Relaxed structures from a DFT study of Hf on Ni's site in NiAl (Pm-3m)

They can include metastable forms and reference structures, such as a clean host or a free molecule. Learned potentials proposed many of the starting structures, and made any amorphous part.

A periodic cell (Al64HfNi63), relaxed in PBEsol:
128
Lattice="11.4477 0 0 0 11.4477 0 0 0 11.4477" pbc="T T T"
Hf 0 0 -0.001
Ni 2.787 0 -0.001
Ni 5.724 0 -0.001
Ni 8.662 0 -0.001
Ni 0.001 2.786 -0.001
Ni 2.881 2.88 -0.001
Ni 5.724 2.873 -0.001
Ni 8.568 2.88 -0.001
Ni 0.001 5.724 -0.001
Ni 2.874 5.724 -0.001
Ni 5.724 5.724 -0.001
Ni 8.575 5.724 -0.001
Ni 2.881 8.567 -0.001
Ni 5.724 8.574 -0.001
Ni 8.568 8.567 -0.001
Ni 0.001 8.661 -0.001
Al 4.309 1.43 1.429
Al 7.14 1.43 1.429
Al 1.43 4.308 1.429
Al 4.298 4.297 1.431
Al 7.151 4.297 1.431
Al 10.019 4.308 1.429
Al 1.43 7.14 1.429
Al 10.019 7.14 1.429
Al 4.298 7.15 1.431
Al 7.151 7.15 1.431
Al 4.309 10.018 1.429
Al 7.14 10.018 1.429
Al 1.541 1.54 1.539
Al 9.908 1.54 1.539
Al 1.541 9.907 1.54
Al 9.908 9.907 1.54
Ni 0.001 0 2.786
Ni 2.881 0 2.88
Ni 5.724 0 2.873
Ni 8.567 0 2.88
Ni 0 2.881 2.88
Ni 2.906 2.905 2.905
Ni 5.724 2.868 2.867
Ni 8.543 2.906 2.905
Ni 0.001 5.724 2.873
Ni 2.869 5.724 2.867
Ni 5.724 5.724 2.866
Ni 8.58 5.724 2.867
Ni 2.906 8.542 2.905
Ni 8.543 8.542 2.905
Ni 0.001 8.567 2.88
Ni 5.724 8.579 2.867
Al 1.43 1.43 4.307
Al 4.298 1.432 4.297
Al 7.151 1.432 4.297
Al 10.019 1.43 4.307
Al 1.433 4.297 4.297
Al 4.305 4.305 4.304
Al 7.144 4.305 4.304
Al 10.016 4.297 4.297
Al 4.305 7.143 4.304
Al 7.143 7.143 4.304
Al 1.433 7.15 4.297
Al 10.016 7.15 4.297
Al 1.43 10.018 4.307
Al 4.298 10.015 4.297
Al 7.151 10.015 4.297
Al 10.019 10.018 4.307
Ni 0.001 0 5.723
Ni 2.874 0 5.723
Ni 5.724 0 5.723
Ni 8.575 0 5.723
Ni 0.001 2.874 5.723
Ni 2.869 2.868 5.723
Ni 5.724 2.867 5.723
Ni 8.58 2.868 5.723
Ni 0 5.724 5.723
Ni 2.868 5.724 5.723
Ni 5.724 5.724 5.723
Ni 8.581 5.724 5.723
Ni 0 8.574 5.723
Ni 2.869 8.579 5.723
Ni 5.724 8.58 5.723
Ni 8.58 8.579 5.723
Al 1.43 1.43 7.139
Al 4.298 1.432 7.149
Al 7.151 1.432 7.149
Al 10.019 1.43 7.139
Al 1.433 4.297 7.149
Al 4.305 4.305 7.142
Al 7.143 4.305 7.142
Al 10.016 4.297 7.149
Al 4.305 7.143 7.142
Al 7.143 7.143 7.142
Al 1.433 7.15 7.149
Al 10.016 7.15 7.149
Al 1.43 10.018 7.139
Al 4.298 10.015 7.149
Al 7.151 10.015 7.149
Al 10.019 10.018 7.139
Ni 2.906 2.905 8.541
Ni 8.543 2.905 8.541
Ni 2.906 8.542 8.541
Ni 8.543 8.542 8.541
Ni 2.881 0 8.566
Ni 5.724 0 8.573
Ni 8.567 0 8.566
Ni 0.001 2.881 8.566
Ni 5.724 2.868 8.579
Ni 0 5.724 8.573
Ni 2.869 5.724 8.579
Ni 5.724 5.724 8.58
Ni 8.58 5.724 8.579
Ni 0 8.567 8.566
Ni 5.724 8.579 8.579
Ni 0 0 8.661
Al 1.54 1.54 9.907
Al 9.908 1.54 9.906
Al 1.541 9.908 9.906
Al 9.908 9.908 9.906
Al 4.308 1.43 10.017
Al 7.14 1.43 10.017
Al 1.43 4.308 10.017
Al 4.298 4.297 10.014
Al 7.151 4.297 10.014
Al 10.019 4.308 10.017
Al 1.43 7.14 10.017
Al 10.019 7.14 10.017
Al 4.298 7.15 10.014
Al 7.151 7.15 10.014
Al 4.309 10.018 10.017
Al 7.14 10.018 10.017
